Relaxed surfaces of Y12Pd5In (Immm)

Miller indices refer to the conventional cell with roughly a = 9.5 Å, b = 9.7 Å, c = 10.3 Å. A slab's termination, or an adsorbate's site, needn't be the most stable one. Unless it was free, the lattice is the bulk crystal's, which may come from another functional.

A (100) slab (3 In, 15 Pd and 36 Y atoms), relaxed in r2SCAN:
54
Lattice="9.7899 0 0 0 10.2448 0 0 0 28.7645" pbc="T T F"
Y 0 3.372 7.71
Y 0 6.872 7.71
Y 1.961 0 7.991
Y 7.829 0 7.991
In 4.895 0 9.537
Pd 0 1.402 9.469
Pd 1.407 5.122 9.507
Pd 8.383 5.122 9.507
Pd 0 8.843 9.469
Y 3.081 2.961 9.595
Y 6.708 2.961 9.595
Y 3.081 7.283 9.595
Y 6.708 7.283 9.595
Pd 4.895 5.122 10.434
Y 0 3.338 11.476
Y 0 6.907 11.476
Y 1.787 0 11.574
Y 8.003 0 11.574
Y 4.895 1.831 12.429
Y 4.895 8.414 12.429
Y 3.038 5.122 12.508
Y 6.752 5.122 12.508
Pd 0 0 14.382
Pd 3.492 0 14.382
Pd 6.298 0 14.382
Y 1.866 2.209 14.382
Y 7.924 2.209 14.382
Pd 4.895 3.727 14.382
In 0 5.122 14.382
Pd 4.895 6.518 14.382
Y 1.866 8.035 14.382
Y 7.924 8.035 14.382
Y 4.895 1.831 16.335
Y 3.038 5.122 16.256
Y 6.752 5.122 16.256
Y 4.895 8.414 16.335
Y 1.787 0 17.191
Y 8.003 0 17.191
Y 0 3.338 17.289
Y 0 6.907 17.289
Pd 4.895 5.122 18.331
In 4.895 0 19.227
Y 3.081 2.961 19.169
Y 6.708 2.961 19.169
Y 3.081 7.283 19.169
Y 6.708 7.283 19.169
Pd 0 1.402 19.296
Pd 1.407 5.122 19.257
Pd 8.383 5.122 19.257
Pd 0 8.843 19.296
Y 1.961 0 20.773
Y 7.829 0 20.773
Y 0 3.372 21.055
Y 0 6.872 21.055

A (101) slab (4 In, 20 Pd and 48 Y atoms), relaxed in r2SCAN:
72
Lattice="8.5326 0 0 2.6997 16.0375 0 0 0 29.2392" pbc="T T F"
In 5.634 2.03 7.987
Y 8.178 0.253 8.558
Pd 7.651 6.761 8.585
Y 5.235 8.281 8.578
Pd 4.648 14.533 8.59
Y 8.332 3.88 9.295
Y 7.571 14.858 9.284
Y 1.884 6.695 9.393
Y 5.652 11.958 9.399
Y 2.838 1.82 9.509
Y 4.858 4.714 9.53
Y 8.466 9.718 9.491
Y 10.622 12.778 9.492
Pd 0.528 1.498 11.041
Y 6.036 1.724 10.995
Pd 4.336 7.067 10.989
Pd 6.127 9.546 10.985
Y 3.131 9.775 11.002
Pd 10.021 14.982 11.034
Pd 2.363 4.281 11.131
Pd 8.142 12.255 11.065
Y 7.316 6.79 11.256
Y 4.465 14.837 11.267
Y 8.484 3.733 12.778
Y 2.074 6.776 12.797
Y 5.607 11.763 12.81
Y 7.728 14.759 12.771
Y 2.931 1.786 13.11
Y 4.925 4.662 13.127
Y 8.552 9.805 13.09
Y 10.571 12.664 13.096
Y 8.13 0.285 13.619
Y 5.185 8.316 13.604
Pd 5.871 1.851 13.739
Pd 2.971 9.902 13.732
In 7.81 6.459 14.612
In 4.953 14.482 14.627
Pd 4.193 3.053 15.5
Pd 9.792 11.04 15.507
Y 1.933 4.619 15.62
Y 7.578 12.626 15.635
Y 5.139 0.242 16.112
Y 7.133 3.117 16.129
Y 2.192 8.278 16.143
Y 4.212 11.137 16.149
Y 7.156 9.179 16.43
Y 10.689 14.165 16.442
Y 1.58 1.171 16.461
Y 5.036 6.182 16.468
Y 8.298 6.104 17.972
Y 5.447 14.151 17.984
Pd 7.7 0.622 18.108
Y 4.027 3.18 18.244
Pd 1.003 3.406 18.198
Pd 2.742 5.959 18.205
Pd 4.621 8.687 18.174
Y 9.632 11.166 18.237
Pd 8.427 13.874 18.25
Pd 6.636 11.396 18.254
Y 5.205 0.19 19.709
Y 7.226 3.084 19.731
Y 2.141 8.163 19.748
Y 4.297 11.224 19.748
Y 7.112 8.983 19.84
Y 10.879 14.246 19.846
Y 1.732 1.024 19.944
Y 5.192 6.083 19.955
Pd 8.116 6.408 20.649
Y 1.886 4.651 20.681
Y 7.528 12.66 20.661
Pd 5.112 14.18 20.654
In 4.429 2.874 21.253

A (110) slab (4 In, 20 Pd and 48 Y atoms), relaxed in r2SCAN:
72
Lattice="10.2448 0 0 0 13.648 0 0 0 28.9422" pbc="T T F"
In 5.122 0.406 8.007
Pd 0 12.959 8.386
Y 0 10.22 8.478
Y 5.122 3.513 8.578
Y 2.123 1.285 8.834
Y 8.122 1.285 8.834
Y 2.996 8.117 9.095
Y 7.249 8.117 9.095
Y 3.337 11.776 9.594
Y 6.908 11.776 9.594
Y 1.733 4.88 9.728
Y 8.512 4.88 9.728
Pd 0 2.566 10.042
Pd 5.122 9.323 10.181
Pd 1.436 10.193 10.868
Pd 8.809 10.193 10.868
Pd 3.719 3.58 11.042
Pd 6.526 3.58 11.042
Y 0 12.907 11.039
Y 5.122 6.145 11.092
Y 5.122 0.889 11.209
Y 0 7.665 11.247
Pd 5.122 11.427 11.99
Pd 0 4.612 12.065
Y 1.77 2.192 12.374
Y 8.475 2.192 12.374
Y 3.339 9.044 12.483
Y 6.906 9.044 12.483
Y 2.275 5.69 13.207
Y 7.97 5.69 13.207
Y 2.902 12.52 13.151
Y 7.343 12.52 13.151
Y 5.122 3.385 13.71
Y 0 10.184 13.661
In 0 0.176 14.42
Pd 5.122 0.2 14.481
Pd 0 7.021 14.462
In 5.122 7.045 14.522
Y 0 3.836 15.232
Y 5.122 10.685 15.281
Y 2.847 1.53 15.735
Y 7.397 1.53 15.735
Y 2.221 8.349 15.791
Y 8.024 8.349 15.791
Y 1.784 11.825 16.459
Y 8.461 11.825 16.459
Y 3.353 5.029 16.568
Y 6.892 5.029 16.568
Pd 5.122 2.609 16.877
Pd 0 9.442 16.953
Y 0 6.332 17.733
Y 5.122 13.204 17.695
Y 0 1.075 17.85
Pd 1.404 3.641 17.901
Pd 8.841 3.641 17.901
Y 5.122 7.962 17.903
Pd 3.687 10.676 18.074
Pd 6.558 10.676 18.074
Pd 0 11.546 18.761
Pd 5.122 4.655 18.9
Y 3.39 2.341 19.215
Y 6.855 2.341 19.215
Y 1.786 9.092 19.349
Y 8.459 9.092 19.349
Y 2.126 12.751 19.848
Y 8.118 12.751 19.848
Y 2.999 5.936 20.108
Y 7.246 5.936 20.108
Y 0 3.708 20.364
Y 5.122 10.649 20.464
Pd 5.122 7.909 20.556
In 0 6.815 20.935

A (111) slab (4 In, 20 Pd and 48 Y atoms), relaxed in r2SCAN:
72
Lattice="13.648 0 0 6.6256 12.3079 0 0 0 25.5059" pbc="T T F"
Pd 8.753 10.985 7.802
Y 15.699 6.765 7.861
Pd 17.251 8.99 7.903
Y 9.562 4.694 8.08
Y 4.719 0.033 8.25
Y 1.302 1.307 8.155
Y 8.074 1.384 8.371
Y 5.97 10.56 8.495
Y 5.539 6.814 8.576
Y 8.884 8.254 8.59
In 13.784 4.249 8.69
Y 14.299 10.085 8.768
Pd 6.732 4.152 8.981
Y 12.315 7.167 8.96
Pd 16.899 11.495 9.101
Y 11.63 1.725 9.231
Y 3.64 3.908 9.206
Pd 11.213 9.719 9.325
Pd 9.17 2.969 10.335
Pd 3.475 1.277 10.353
Y 8.851 11.156 10.612
Y 16.991 8.963 10.684
Y 8.131 5.597 10.963
Y 6.174 2.414 11.16
Y 11.633 4.63 11.189
Y 14.993 6.058 11.217
Pd 13.469 8.545 11.253
In 6.803 8.59 11.309
Y 9.064 0.053 11.442
Y 14.521 2.348 11.466
Y 12.316 11.185 11.494
Y 19.176 11.765 11.933
Y 10.507 8.158 11.962
Pd 11.247 1.879 12.06
Pd 3.56 3.46 12.087
Y 4.854 5.898 12.085
Y 8.992 3.113 13.421
Pd 10.286 5.551 13.418
Pd 16.248 7.132 13.446
Y 3.34 0.853 13.544
Y 14.944 9.554 13.573
Y 12.974 6.663 14.039
Y 8.156 10.134 14.012
Y 18.43 8.958 14.064
In 7.043 0.421 14.197
Pd 0.377 0.466 14.253
Y 12.502 2.953 14.288
Y 15.861 4.381 14.317
Y 7.672 6.597 14.346
Y 5.715 3.414 14.543
Y 10.503 0.048 14.822
Y 11.621 10.163 14.894
Pd 4.676 6.042 15.171
Pd 10.372 7.734 15.153
Pd 9.259 11.6 16.181
Y 10.207 5.103 16.3
Y 15.864 7.286 16.275
Pd 17.22 9.824 16.405
Y 1.532 1.844 16.546
Pd 7.115 4.859 16.525
Y 6.173 11.234 16.738
In 13.71 4.762 16.816
Y 4.963 0.757 16.916
Y 8.307 2.197 16.93
Y 14.502 10.759 17.011
Y 5.772 7.627 17.135
Y 9.127 8.978 17.256
Y 4.284 4.317 17.426
Y 12.544 7.704 17.351
Pd 10.243 0.021 17.603
Y 11.795 2.246 17.645
Pd 11.719 10.334 17.704
